Relaxed crystal structures

Ca2VSbO6 (P21), no spin, relaxed in r2SCAN:
{"group": "P2_1", "cell": {"a": 7.692, "b": 5.436, "c": 7.443, "beta": 108.14}, "sites": [["Ca", "2a", 0.3191, 0, 0.085], ["Ca", "2a", 0.9132, -0.0042, 0.6959], ["Sb", "2a", 0.4243, -0.001, 0.5818], ["V", "2a", 0.1822, 0.4445, 0.818], ["O", "2a", 0.0687, 0.291, 0.9487], ["O", "2a", 0.1697, 0.7577, 0.8304], ["O", "2a", 0.6429, 0.7449, 0.6429], ["O", "2a", 0.3546, 0.7438, 0.3551], ["O", "2a", 0.4021, 0.3401, 0.9102], ["O", "2a", 0.0859, 0.3342, 0.5949]]}

Ca2SiTeO6 (Cmc21), relaxed in r2SCAN:
{"group": "Cmc2_1", "cell": {"a": 8.763, "b": 11.498, "c": 5.501}, "sites": [["Ca", "8b", 0.1857, 0.1034, 0], ["Te", "4a", 0, 0.3912, 0.1103], ["Si", "4a", 0, 0.1872, 0.4562], ["O", "4a", 0, 0.0592, 0.3296], ["O", "4a", 0, 0.1871, 0.7467], ["O", "8b", 0.1514, 0.5093, 0.737], ["O", "8b", 0.141, 0.2619, 0.3237]]}

Ca2PbSnO6 (R3), no spin, relaxed in r2SCAN:
{"group": "R3", "cell": {"a": 5.61, "c": 15.289}, "sites": [["Ca", "3a", 0, 0, 0.361], ["Ca", "3a", 0, 0, 0.6379], ["Sn", "3a", 0, 0, 0.1498], ["Pb", "3a", 0, 0, 0.8474], ["O", "9b", 0.2955, 0.0155, 0.2402], ["O", "9b", 0.6771, 0.958, 0.7516]]}

Ca2HgTeO6 (P21/c), relaxed in r2SCAN:
{"group": "P2_1/n", "cell": {"a": 5.547, "b": 5.837, "c": 8.18, "beta": 88.57}, "sites": [["Ca", "4e", 0.9804, 0.0537, 0.2383], ["Hg", "2c", 0, 0.5, 0], ["Te", "2b", 0.5, 0, 0], ["O", "4e", 0.1255, 0.4238, 0.2851], ["O", "4e", 0.6628, 0.2646, 0.0879], ["O", "4e", 0.2115, 0.1761, 0.9557]]}

SrCa2TeO6 (P21/c), no spin, relaxed in r2SCAN:
{"group": "P2_1/n", "cell": {"a": 5.635, "b": 5.996, "c": 8.207, "beta": 89.01}, "sites": [["Ca", "4e", 0.9881, 0.0454, 0.231], ["Sr", "2c", 0, 0.5, 0], ["Te", "2b", 0.5, 0, 0], ["O", "4e", 0.1226, 0.4103, 0.2875], ["O", "4e", 0.6548, 0.2598, 0.0947], ["O", "4e", 0.2136, 0.1635, 0.9638]]}

Ca2HgTeO6 (P-1), relaxed in r2SCAN:
{"group": "P-1", "cell": {"a": 5.545, "b": 5.85, "c": 8.462, "alpha": 91.34, "beta": 88.51, "gamma": 82.91}, "sites": [["Ca", "2i", 0.9723, 0.0502, 0.237], ["Ca", "2i", 0.5003, 0.54, 0.2786], ["Hg", "1c", 0, 0.5, 0], ["Hg", "1f", 0.5, 0, 0.5], ["Te", "1d", 0.5, 0, 0], ["Te", "1g", 0, 0.5, 0.5], ["O", "2i", 0.1258, 0.4046, 0.295], ["O", "2i", 0.6314, 0.2463, 0.1072], ["O", "2i", 0.1758, 0.1735, 0.9677], ["O", "2i", 0.375, 0.9007, 0.1969], ["O", "2i", 0.8062, 0.77, 0.4037], ["O", "2i", 0.2665, 0.6746, 0.5332]]}

Ca2CdTeO6 (P21/c), relaxed in r2SCAN:
{"group": "P2_1/n", "cell": {"a": 5.541, "b": 5.798, "c": 7.96, "beta": 89.31}, "sites": [["Ca", "4e", 0.9827, 0.058, 0.2452], ["Cd", "2c", 0, 0.5, 0], ["Te", "2b", 0.5, 0, 0], ["O", "4e", 0.1153, 0.4453, 0.2733], ["O", "4e", 0.6688, 0.2753, 0.0704], ["O", "4e", 0.2153, 0.1772, 0.9503]]}

Ca2HgTeO6 (P21), no spin, relaxed in r2SCAN:
{"group": "P2_1", "cell": {"a": 5.615, "b": 5.752, "c": 8.096, "beta": 90.06}, "sites": [["Hg", "2a", 0.745, 0.055, -0.0023], ["Ca", "2a", 0.7659, 0.9658, 0.5058], ["Ca", "2a", 0.7524, 0.5179, 0.7568], ["Te", "2a", 0.2521, 0.0197, 0.7421], ["O", "2a", 0.8495, 0.45, 0.0314], ["O", "2a", 0.6357, 0.575, 0.4795], ["O", "2a", 0.41, 0.307, 0.812], ["O", "2a", 0.081, 0.7482, 0.6728], ["O", "2a", 0.977, 0.2037, 0.694], ["O", "2a", 0.5471, 0.8583, 0.7869]]}

Ca2HgWO6 (P21/c), relaxed in r2SCAN:
{"group": "P2_1/c", "cell": {"a": 5.5, "b": 5.815, "c": 9.753, "beta": 123.21}, "sites": [["Ca", "4e", 0.2179, 0.0569, 0.738], ["Hg", "2a", 0, 0, 0], ["W", "2d", 0.5, 0, 0.5], ["O", "4e", 0.1669, 0.1773, 0.4542], ["O", "4e", 0.2516, 0.7343, 0.4125], ["O", "4e", 0.4132, 0.0735, 0.286]]}

TlCa2BiO6 (P21/c), relaxed in r2SCAN:
{"group": "P2_1/n", "cell": {"a": 5.664, "b": 5.921, "c": 8.201, "beta": 89.1}, "sites": [["Ca", "4e", 0.9813, 0.0597, 0.2436], ["Tl", "2c", 0, 0.5, 0], ["Bi", "2b", 0.5, 0, 0], ["O", "4e", 0.1283, 0.4356, 0.2613], ["O", "4e", 0.6818, 0.2919, 0.0766], ["O", "4e", 0.1965, 0.1856, 0.9421]]}

Ca2HgTeO6 (P-1), relaxed in PBEsol:
{"group": "P-1", "cell": {"a": 5.541, "b": 5.845, "c": 8.454, "alpha": 91.53, "beta": 88.4, "gamma": 82.45}, "sites": [["Ca", "2i", 0.9722, 0.0508, 0.2361], ["Ca", "2i", 0.4989, 0.5393, 0.2803], ["Hg", "1c", 0, 0.5, 0], ["Hg", "1f", 0.5, 0, 0.5], ["Te", "1d", 0.5, 0, 0], ["Te", "1g", 0, 0.5, 0.5], ["O", "2i", 0.1278, 0.4023, 0.2939], ["O", "2i", 0.6313, 0.2466, 0.1091], ["O", "2i", 0.1698, 0.1718, 0.9698], ["O", "2i", 0.3749, 0.8982, 0.1974], ["O", "2i", 0.8032, 0.7713, 0.4012], ["O", "2i", 0.2669, 0.6754, 0.5334]]}
